Relaxed structures: Sc2NiAl4Ge2

Films of Sc2NiAl4Ge2 were cut with (001) or (101) faces. Each has the bulk's composition, and bare surfaces. Indices refer to the conventional cell of the ordered crystal (I4/mmm). The in-plane lattice was held at the bulk's, and all atoms relaxed.

The (001) surface of Sc2NiAl4Ge2 (I4/mmm), 9.3 Å film, relaxed in r2SCAN:
9
Lattice="4.0282 0 0 0 4.0282 0 0 0 19.9573" pbc="T T F"
Ge 0 0 6.667
Sc 2.014 2.014 6.654
Al 2.014 0 8.667
Al 0 2.014 8.667
Ni 2.014 2.014 9.979
Al 2.014 0 11.29
Al 0 2.014 11.29
Ge 0 0 13.29
Sc 2.014 2.014 13.303

The (001) surface of Sc2NiAl4Ge2 (I4/mmm), 9.3 Å film, relaxed in PBEsol:
9
Lattice="4.0077 0 0 0 4.0077 0 0 0 19.9573" pbc="T T F"
Ge 0 0 6.654
Sc 2.004 2.004 6.661
Al 2.004 0 8.662
Al 0 2.004 8.662
Ni 2.004 2.004 9.979
Al 2.004 0 11.295
Al 0 2.004 11.295
Ge 0 0 13.304
Sc 2.004 2.004 13.296

The (101) surface of Sc2NiAl4Ge2 (I4/mmm), 7.8 Å film, relaxed in r2SCAN:
18
Lattice="4.0282 0 0 -2.0141 9.5658 0 0 0 20.2847" pbc="T T F"
Al 0 0.972 6.587
Ge 2.014 2.574 6.826
Sc 2.014 5.338 7.529
Al 0 7.479 7.567
Ni 2.014 8.738 8.157
Al 2.014 0.441 8.405
Sc 0 2.57 9.039
Ge 0 5.269 9.466
Al 2.014 7.052 9.833
Al 2.014 9.548 10.452
Ge 2.014 1.766 10.818
Sc 2.014 4.465 11.246
Al 0 6.593 11.88
Ni 2.014 7.862 12.127
Al 0 9.121 12.718
Sc 0 1.696 12.756
Ge 0 4.461 13.459
Al 2.014 6.062 13.698

The (101) surface of Sc2NiAl4Ge2 (I4/mmm), 7.8 Å film, relaxed in PBEsol:
18
Lattice="4.0077 0 0 -2.0039 9.542 0 0 0 20.2847" pbc="T T F"
Al 0 0.96 6.584
Ge 2.004 2.579 6.85
Sc 2.004 5.292 7.571
Al 0 7.44 7.587
Ni 2.004 8.704 8.155
Al 2.004 0.446 8.418
Sc 0 2.571 9.045
Ge 0 5.244 9.474
Al 2.004 7.028 9.838
Al 2.004 9.531 10.447
Ge 2.004 1.773 10.811
Sc 2.004 4.446 11.24
Al 0 6.571 11.867
Ni 2.004 7.855 12.129
Sc 0 1.725 12.714
Al 0 9.119 12.697
Ge 0 4.437 13.435
Al 2.004 6.057 13.701
